Relaxed surfaces of HgPd2 (P-3m1)

Miller indices refer to the conventional cell with roughly a = 2.9 Å, c = 6.7 Å. A slab's termination, or an adsorbate's site, needn't be the most stable one. Unless it was free, the lattice is the bulk crystal's, which may come from another functional.

A (01-11) slab (7 Hg and 14 Pd atoms), relaxed in r2SCAN+rVV10:
21
Lattice="2.9435 0 0 -1.4718 7.0734 0 0 0 28.5604" pbc="T T F"
Hg 0.001 0.298 6.662
Pd 1.475 2.688 7.275
Pd 0 5.082 7.377
Hg 1.473 0.956 9.367
Pd 0.003 3.401 9.595
Pd 1.473 5.728 9.644
Hg 0.001 1.837 11.856
Pd 1.473 4.23 11.947
Pd 0 6.567 11.923
Pd 0 0.38 14.266
Hg 1.472 2.756 14.28
Pd 0 5.133 14.294
Pd 1.471 1.282 16.613
Pd 1.472 6.019 16.637
Hg -0.001 3.675 16.704
Pd -0.001 6.858 18.916
Pd -0.003 2.111 18.966
Hg 1.47 4.557 19.194
Pd 0 0.43 21.184
Pd 1.469 2.824 21.285
Hg -0.001 5.214 21.898

A (10-10) slab (6 Hg and 12 Pd atoms), relaxed in r2SCAN+rVV10:
18
Lattice="2.9435 0 0 0 6.598 0 0 0 28.7253" pbc="T T F"
Hg 1.472 0.944 7.278
Pd 0 5.268 7.866
Pd 0 2.695 8.856
Pd 1.472 4.626 10.082
Hg 0 0.31 10.181
Pd 1.472 2.293 11.426
Pd 0 4.413 12.388
Hg 1.472 0.031 12.992
Pd 0 2.192 13.93
Pd 1.472 4.406 14.795
Hg 0 6.567 15.734
Pd 1.472 2.185 16.337
Pd 0 4.305 17.299
Hg 1.472 6.288 18.545
Pd 0 1.973 18.643
Pd 1.472 3.903 19.869
Pd 1.472 1.33 20.859
Hg 0 5.654 21.447

A (10-11) slab (14 Hg and 28 Pd atoms), relaxed in r2SCAN+rVV10:
42
Lattice="5.8871 0 0 1.4718 7.0734 0 0 0 30.9251" pbc="T T F"
Hg 5.878 2.266 6.804
Pd 4.354 4.142 8.134
Pd 1.512 4.155 8.131
Pd 1.52 1.687 9.017
Pd 4.366 1.669 9.025
Hg 5.874 6.145 9.141
Hg 2.935 6.171 9.201
Pd 5.884 3.451 10.415
Pd 2.941 3.472 10.458
Pd 2.94 0.793 11.186
Pd 5.885 0.784 11.172
Hg 1.459 5.279 11.83
Hg 4.423 5.277 11.83
Pd 1.466 2.549 12.717
Pd 4.418 2.546 12.718
Pd 2.942 6.986 13.505
Pd 5.885 6.987 13.51
Hg 2.943 4.322 14.253
Hg 5.886 4.322 14.259
Pd 2.944 1.64 15.065
Pd 5.887 1.64 15.07
Pd 1.472 6.076 15.855
Pd 4.414 6.075 15.86
Hg 1.473 3.394 16.666
Hg 4.416 3.394 16.672
Pd 1.473 0.729 17.415
Pd 4.417 0.73 17.42
Pd 2.941 5.17 18.207
Pd 5.893 5.167 18.208
Hg 2.936 2.439 19.095
Hg 5.9 2.437 19.095
Pd 4.419 6.923 19.739
Pd 1.474 6.932 19.753
Pd 4.418 4.244 20.467
Pd 1.475 4.264 20.51
Hg 4.423 1.545 21.724
Hg 1.485 1.571 21.784
Pd 2.993 6.047 21.9
Pd 5.839 6.029 21.908
Pd 3.005 3.574 22.791
Pd 5.847 3.561 22.794
Hg 1.481 5.45 24.121

A (11-22) slab (20 Hg and 40 Pd atoms), relaxed in r2SCAN+rVV10:
60
Lattice="7.2248 0 0 0 10.1967 0 0 0 27.7208" pbc="T T F"
Hg 2.206 0.72 7.07
Pd 4.21 4.083 7.842
Pd 4.264 9.163 7.794
Hg 6.414 2.392 7.914
Hg 6.48 7.48 7.937
Pd 1.714 3.244 8.348
Pd 1.738 8.438 8.366
Pd 3.879 6.689 8.936
Pd 3.914 1.62 9.046
Pd 1.342 5.924 9.421
Hg 6.079 4.991 9.502
Hg 6.059 10.095 9.548
Pd 1.294 0.863 9.639
Pd 3.307 4.229 10.388
Pd 3.331 9.328 10.386
Pd 0.735 8.492 10.84
Pd 0.744 3.419 10.861
Hg 5.416 7.586 11.01
Hg 5.444 2.519 11.086
Pd 2.766 6.787 11.62
Pd 2.792 1.738 11.73
Pd 0.191 5.933 12.039
Pd 0.192 0.85 12.137
Hg 4.844 5.081 12.459
Hg 4.843 10.186 12.472
Pd 2.2 4.28 13.025
Pd 2.196 9.372 12.997
Pd 6.849 3.397 13.443
Pd 6.826 8.464 13.38
Hg 4.207 7.632 13.814
Hg 4.246 2.564 13.907
Pd 1.627 1.733 14.341
Pd 1.605 6.8 14.277
Pd 6.257 0.825 14.724
Pd 6.253 5.917 14.696
Hg 3.61 0.011 15.249
Hg 3.609 5.115 15.262
Pd 1.036 9.347 15.583
Pd 1.038 4.264 15.682
Pd 5.661 8.459 15.99
Pd 5.688 3.409 16.1
Hg 3.009 7.677 16.635
Hg 3.038 2.611 16.71
Pd 0.494 1.705 16.881
Pd 0.484 6.777 16.86
Pd 5.123 0.868 17.335
Pd 5.147 5.968 17.333
Pd 7.159 9.334 18.082
Hg 2.395 0.102 18.173
Hg 2.374 5.205 18.219
Pd 7.112 4.273 18.3
Pd 4.539 8.576 18.675
Pd 4.575 3.508 18.784
Pd 6.715 1.758 19.355
Pd 6.739 6.953 19.372
Hg 1.974 2.717 19.784
Hg 2.04 7.805 19.806
Pd 4.19 1.034 19.927
Pd 4.243 6.113 19.879
Hg 6.248 9.476 20.651
